Relaxed structures: F-43m GaN(110) on I4/mmm Rb2CaH4(001)

7 cells of GaN(110) on 5 of Rb2CaH4(001), with [001] along [010]; the film is strained by +0.2% and −0.8% in the plane and +0.4% along its normal. The learned potential PET-MAD placed the film on the substrate, for up to three pairs of terminations. DFT then relaxed up to 6 Å on each side of the interface, with the rest of the substrate held and the rest of the film rigid, and the same atoms of each slab alone.

The interface (15 Ca, 84 Ga, 60 H, 84 N and 30 Rb atoms), relaxed in r2SCAN+rVV10:
273
Lattice="4.459 0 0 0 22.2951 0 0 0 51.84" pbc="T T F"
H 0 4.451 6.608
H 0 8.91 6.608
H 0 13.369 6.608
H 0 17.828 6.608
H 0 22.287 6.608
Rb 2.23 2.224 6.704
Rb 2.23 6.684 6.704
Rb 2.23 11.143 6.704
Rb 2.23 15.602 6.704
Rb 2.23 20.061 6.704
H 2.227 0.002 8.918
Ca 4.458 0.001 8.9
H 0.004 2.231 8.921
H 2.227 4.461 8.918
Ca 4.458 4.46 8.9
H 0.004 6.69 8.921
H 2.227 8.92 8.918
Ca 4.458 8.919 8.9
H 0.004 11.149 8.921
H 2.227 13.379 8.918
Ca 4.458 13.378 8.9
H 0.004 15.608 8.921
H 2.227 17.838 8.918
Ca 4.458 17.837 8.9
H 0.004 20.067 8.921
Rb 2.229 2.229 11.074
Rb 2.229 6.689 11.074
Rb 2.229 11.148 11.074
Rb 2.229 15.607 11.074
Rb 2.229 20.066 11.074
H 0 0 11.197
H 0 4.459 11.197
H 0 8.918 11.197
H 0 13.377 11.197
H 0 17.836 11.197
H 2.229 2.229 13.95
H 2.229 6.689 13.95
H 2.229 11.148 13.95
H 2.229 15.607 13.95
H 2.229 20.066 13.95
Rb 0 0 14.074
Rb 0 4.459 14.074
Rb 0 8.918 14.074
Rb 0 13.377 14.074
Rb 0 17.836 14.074
H 2.229 0 16.252
H 0 2.229 16.252
Ca 2.229 2.229 16.252
H 2.229 4.459 16.252
H 0 6.689 16.252
Ca 2.229 6.689 16.252
H 2.229 8.918 16.252
H 0 11.148 16.252
Ca 2.229 11.148 16.252
H 2.229 13.377 16.252
H 0 15.607 16.252
Ca 2.229 15.607 16.252
H 2.229 17.836 16.252
H 0 20.066 16.252
Ca 2.229 20.066 16.252
Rb 0 0 18.43
Rb 0 4.459 18.43
Rb 0 8.918 18.43
Rb 0 13.377 18.43
Rb 0 17.836 18.43
H 2.229 2.229 18.554
H 2.229 6.689 18.554
H 2.229 11.148 18.554
H 2.229 15.607 18.554
H 2.229 20.066 18.554
H 0 0 21.307
H 0 4.459 21.307
H 0 8.918 21.307
H 0 13.377 21.307
H 0 17.836 21.307
Rb 2.229 2.229 21.43
Rb 2.229 6.689 21.43
Rb 2.229 11.148 21.43
Rb 2.229 15.607 21.43
Rb 2.229 20.066 21.43
H 2.181 -0.001 23.373
H 0.007 2.199 23.36
H 0.031 11.145 23.421
H 0.011 20.095 23.362
Ca 4.407 -0.001 23.508
H 2.239 8.826 23.536
H 2.241 13.461 23.54
Ca 0.014 4.38 23.629
H 2.243 4.453 23.569
Ca 0.009 8.895 23.63
Ca 0.011 13.394 23.634
H 2.245 17.844 23.564
Ca 0.015 17.913 23.628
H 0.113 6.639 23.682
H 0.119 15.652 23.693
Rb 2.162 2.049 25.347
Rb 2.196 11.139 25.334
Rb 2.17 20.235 25.346
Rb 2.598 6.524 25.775
Rb 2.592 15.764 25.77
H 4.085 22.285 25.943
H 4.128 3.51 26.046
H 4.054 9.361 26.039
H 4.055 12.908 26.038
H 4.131 18.753 26.039
N 1.182 1.604 27.716
Ga 0.222 3.231 27.699
N 1.288 4.813 27.683
N 1.247 7.934 27.697
Ga 0.21 9.523 27.682
N 1.182 11.133 27.724
Ga 0.211 12.744 27.681
N 1.25 14.331 27.695
N 1.288 17.452 27.685
Ga 0.224 19.034 27.698
N 1.181 20.661 27.715
Ga 0.216 22.281 27.687
Ga 0.379 6.359 28.108
Ga 0.379 15.905 28.108
Ga 2.337 1.577 29.225
N 3.469 3.178 29.236
N 3.465 9.547 29.235
Ga 2.335 11.132 29.229
N 3.466 12.717 29.234
N 3.469 19.087 29.235
Ga 2.337 20.687 29.224
N 3.443 22.28 29.219
Ga 2.371 4.736 29.289
Ga 2.362 7.99 29.286
Ga 2.363 14.274 29.285
Ga 2.371 17.528 29.29
N 3.438 6.365 29.35
N 3.438 15.898 29.351
Ga 0.116 22.279 30.83
N 1.243 1.575 30.863
Ga 0.123 3.152 30.855
N 1.232 4.76 30.883
N 1.233 7.955 30.885
Ga 0.12 9.554 30.853
N 1.247 11.131 30.869
Ga 0.12 12.709 30.853
N 1.234 14.308 30.885
N 1.232 17.503 30.884
Ga 0.123 19.112 30.855
N 1.242 20.689 30.863
Ga 0.132 6.357 30.955
Ga 0.133 15.907 30.955
N 3.472 22.279 32.448
Ga 2.346 1.568 32.454
N 3.467 3.165 32.454
Ga 2.349 4.745 32.471
N 3.446 6.355 32.488
Ga 2.349 7.961 32.473
N 3.469 9.543 32.454
Ga 2.347 11.131 32.461
N 3.469 12.72 32.454
Ga 2.349 14.302 32.472
N 3.446 15.908 32.488
Ga 2.35 17.518 32.472
N 3.467 19.099 32.453
Ga 2.346 20.695 32.454
N 1.234 1.577 34.056
Ga 0.12 3.169 34.056
N 1.234 4.761 34.056
Ga 0.12 6.354 34.056
N 1.234 7.947 34.056
Ga 0.12 9.539 34.056
N 1.234 11.132 34.056
Ga 0.12 12.724 34.056
N 1.234 14.316 34.056
Ga 0.12 15.909 34.056
N 1.234 17.502 34.056
Ga 0.12 19.094 34.056
N 1.234 20.687 34.056
Ga 0.12 22.279 34.056
Ga 2.349 1.577 35.653
N 3.464 3.169 35.653
Ga 2.349 4.761 35.653
N 3.464 6.354 35.653
Ga 2.349 7.947 35.653
N 3.464 9.539 35.653
Ga 2.349 11.132 35.653
N 3.464 12.724 35.653
Ga 2.349 14.316 35.653
N 3.464 15.909 35.653
Ga 2.349 17.502 35.653
N 3.464 19.094 35.653
Ga 2.349 20.687 35.653
N 3.464 22.279 35.653
N 1.234 1.577 37.249
Ga 0.12 3.169 37.249
N 1.234 4.761 37.249
Ga 0.12 6.354 37.249
N 1.234 7.947 37.249
Ga 0.12 9.539 37.249
N 1.234 11.132 37.249
Ga 0.12 12.724 37.249
N 1.234 14.316 37.249
Ga 0.12 15.909 37.249
N 1.234 17.502 37.249
Ga 0.12 19.094 37.249
N 1.234 20.687 37.249
Ga 0.12 22.279 37.249
Ga 2.349 1.577 38.846
N 3.464 3.169 38.846
Ga 2.349 4.761 38.846
N 3.464 6.354 38.846
Ga 2.349 7.947 38.846
N 3.464 9.539 38.846
Ga 2.349 11.132 38.846
N 3.464 12.724 38.846
Ga 2.349 14.316 38.846
N 3.464 15.909 38.846
Ga 2.349 17.502 38.846
N 3.464 19.094 38.846
Ga 2.349 20.687 38.846
N 3.464 22.279 38.846
N 1.234 1.577 40.442
Ga 0.12 3.169 40.442
N 1.234 4.761 40.442
Ga 0.12 6.354 40.442
N 1.234 7.947 40.442
Ga 0.12 9.539 40.442
N 1.234 11.132 40.442
Ga 0.12 12.724 40.442
N 1.234 14.316 40.442
Ga 0.12 15.909 40.442
N 1.234 17.502 40.442
Ga 0.12 19.094 40.442
N 1.234 20.687 40.442
Ga 0.12 22.279 40.442
Ga 2.358 1.577 42.014
N 3.473 3.169 42.04
Ga 2.358 4.762 42.014
N 3.473 6.354 42.04
Ga 2.358 7.947 42.014
N 3.473 9.539 42.04
Ga 2.358 11.132 42.014
N 3.473 12.724 42.04
Ga 2.358 14.317 42.014
N 3.473 15.909 42.04
Ga 2.358 17.502 42.014
N 3.473 19.094 42.04
Ga 2.358 20.687 42.014
N 3.473 22.279 42.04
N 1.226 1.576 43.63
N 1.226 4.761 43.63
N 1.226 7.946 43.63
N 1.226 11.131 43.63
N 1.226 14.316 43.63
N 1.226 17.501 43.63
N 1.226 20.686 43.63
Ga 0.133 3.169 43.67
Ga 0.133 6.354 43.67
Ga 0.133 9.539 43.67
Ga 0.133 12.724 43.67
Ga 0.133 15.909 43.67
Ga 0.133 19.094 43.67
Ga 0.133 22.279 43.67
Ga 2.566 1.575 45.009
Ga 2.566 4.76 45.009
Ga 2.566 7.945 45.009
Ga 2.566 11.13 45.009
Ga 2.566 14.315 45.009
Ga 2.566 17.5 45.009
Ga 2.566 20.685 45.009
N 3.455 3.167 45.236
N 3.455 6.353 45.236
N 3.455 9.537 45.236
N 3.455 12.723 45.236
N 3.455 15.908 45.236
N 3.455 19.093 45.236
N 3.455 22.278 45.236

The strained slab of F-43m GaN(110) alone (84 Ga and 84 N atoms), relaxed in r2SCAN+rVV10:
168
Lattice="4.459 0 0 0 22.2951 0 0 0 30.72" pbc="T T F"
N 1.226 1.575 6.573
N 1.226 4.761 6.573
N 1.226 7.945 6.573
N 1.226 11.13 6.573
N 1.226 14.316 6.573
N 1.226 17.5 6.573
N 1.226 20.686 6.573
Ga 0.332 3.168 6.797
Ga 0.332 6.353 6.797
Ga 0.332 9.538 6.797
Ga 0.332 12.723 6.797
Ga 0.332 15.908 6.797
Ga 0.332 19.093 6.797
Ga 0.332 22.278 6.797
Ga 2.358 1.576 8.144
Ga 2.358 4.761 8.144
Ga 2.358 7.946 8.144
Ga 2.358 11.131 8.144
Ga 2.358 14.316 8.144
Ga 2.358 17.501 8.144
Ga 2.358 20.686 8.144
N 3.45 3.168 8.181
N 3.45 6.353 8.181
N 3.45 9.538 8.181
N 3.45 12.723 8.181
N 3.45 15.908 8.181
N 3.45 19.093 8.181
N 3.45 22.278 8.181
N 1.238 1.576 9.777
Ga 0.123 3.168 9.795
N 1.238 4.761 9.777
Ga 0.123 6.353 9.795
N 1.238 7.946 9.777
Ga 0.123 9.538 9.795
N 1.238 11.131 9.777
Ga 0.123 12.723 9.795
N 1.238 14.316 9.777
Ga 0.123 15.908 9.795
N 1.238 17.501 9.777
Ga 0.123 19.093 9.795
N 1.238 20.686 9.777
Ga 0.123 22.278 9.795
Ga 2.345 1.576 11.367
N 3.46 3.168 11.374
Ga 2.345 4.761 11.367
N 3.46 6.354 11.374
Ga 2.345 7.946 11.367
N 3.46 9.539 11.374
Ga 2.345 11.131 11.367
N 3.46 12.723 11.374
Ga 2.345 14.316 11.367
N 3.46 15.908 11.374
Ga 2.345 17.501 11.367
N 3.46 19.094 11.374
Ga 2.345 20.686 11.367
N 3.46 22.279 11.374
N 1.233 1.576 12.962
Ga 0.119 3.169 12.962
N 1.233 4.761 12.962
Ga 0.119 6.354 12.962
N 1.233 7.946 12.962
Ga 0.119 9.539 12.962
N 1.233 11.131 12.962
Ga 0.119 12.724 12.962
N 1.233 14.316 12.962
Ga 0.119 15.909 12.962
N 1.233 17.501 12.962
Ga 0.119 19.094 12.962
N 1.233 20.686 12.962
Ga 0.119 22.279 12.962
Ga 2.348 1.576 14.559
N 3.463 3.169 14.559
Ga 2.348 4.761 14.559
N 3.463 6.354 14.559
Ga 2.348 7.946 14.559
N 3.463 9.539 14.559
Ga 2.348 11.131 14.559
N 3.463 12.724 14.559
Ga 2.348 14.316 14.559
N 3.463 15.909 14.559
Ga 2.348 17.501 14.559
N 3.463 19.094 14.559
Ga 2.348 20.686 14.559
N 3.463 22.279 14.559
N 1.233 1.576 16.155
Ga 0.119 3.169 16.155
N 1.233 4.761 16.155
Ga 0.119 6.354 16.155
N 1.233 7.946 16.155
Ga 0.119 9.539 16.155
N 1.233 11.131 16.155
Ga 0.119 12.724 16.155
N 1.233 14.316 16.155
Ga 0.119 15.909 16.155
N 1.233 17.501 16.155
Ga 0.119 19.094 16.155
N 1.233 20.686 16.155
Ga 0.119 22.279 16.155
Ga 2.348 1.576 17.752
N 3.463 3.169 17.752
Ga 2.348 4.761 17.752
N 3.463 6.354 17.752
Ga 2.348 7.946 17.752
N 3.463 9.539 17.752
Ga 2.348 11.131 17.752
N 3.463 12.724 17.752
Ga 2.348 14.316 17.752
N 3.463 15.909 17.752
Ga 2.348 17.501 17.752
N 3.463 19.094 17.752
Ga 2.348 20.686 17.752
N 3.463 22.279 17.752
N 1.233 1.576 19.348
Ga 0.119 3.169 19.348
N 1.233 4.761 19.348
Ga 0.119 6.354 19.348
N 1.233 7.946 19.348
Ga 0.119 9.539 19.348
N 1.233 11.131 19.348
Ga 0.119 12.724 19.348
N 1.233 14.316 19.348
Ga 0.119 15.909 19.348
N 1.233 17.501 19.348
Ga 0.119 19.094 19.348
N 1.233 20.686 19.348
Ga 0.119 22.279 19.348
Ga 2.357 1.576 20.92
N 3.472 3.168 20.946
Ga 2.357 4.761 20.92
N 3.472 6.353 20.946
Ga 2.357 7.946 20.92
N 3.472 9.538 20.946
Ga 2.357 11.131 20.92
N 3.472 12.723 20.946
Ga 2.357 14.316 20.92
N 3.472 15.908 20.946
Ga 2.357 17.501 20.92
N 3.472 19.093 20.946
Ga 2.357 20.686 20.92
N 3.472 22.279 20.946
N 1.225 1.575 22.536
N 1.225 4.76 22.536
N 1.225 7.945 22.536
N 1.225 11.13 22.536
N 1.225 14.316 22.536
N 1.225 17.5 22.536
N 1.225 20.686 22.536
Ga 0.132 3.168 22.576
Ga 0.132 6.353 22.576
Ga 0.132 9.539 22.576
Ga 0.132 12.723 22.576
Ga 0.132 15.908 22.576
Ga 0.132 19.093 22.576
Ga 0.132 22.279 22.576
Ga 2.565 1.575 23.915
Ga 2.565 4.76 23.915
Ga 2.565 7.945 23.915
Ga 2.565 11.13 23.915
Ga 2.565 14.315 23.915
Ga 2.565 17.5 23.915
Ga 2.565 20.685 23.915
N 3.454 3.167 24.142
N 3.454 6.352 24.142
N 3.454 9.537 24.142
N 3.454 12.722 24.142
N 3.454 15.907 24.142
N 3.454 19.092 24.142
N 3.454 22.277 24.142
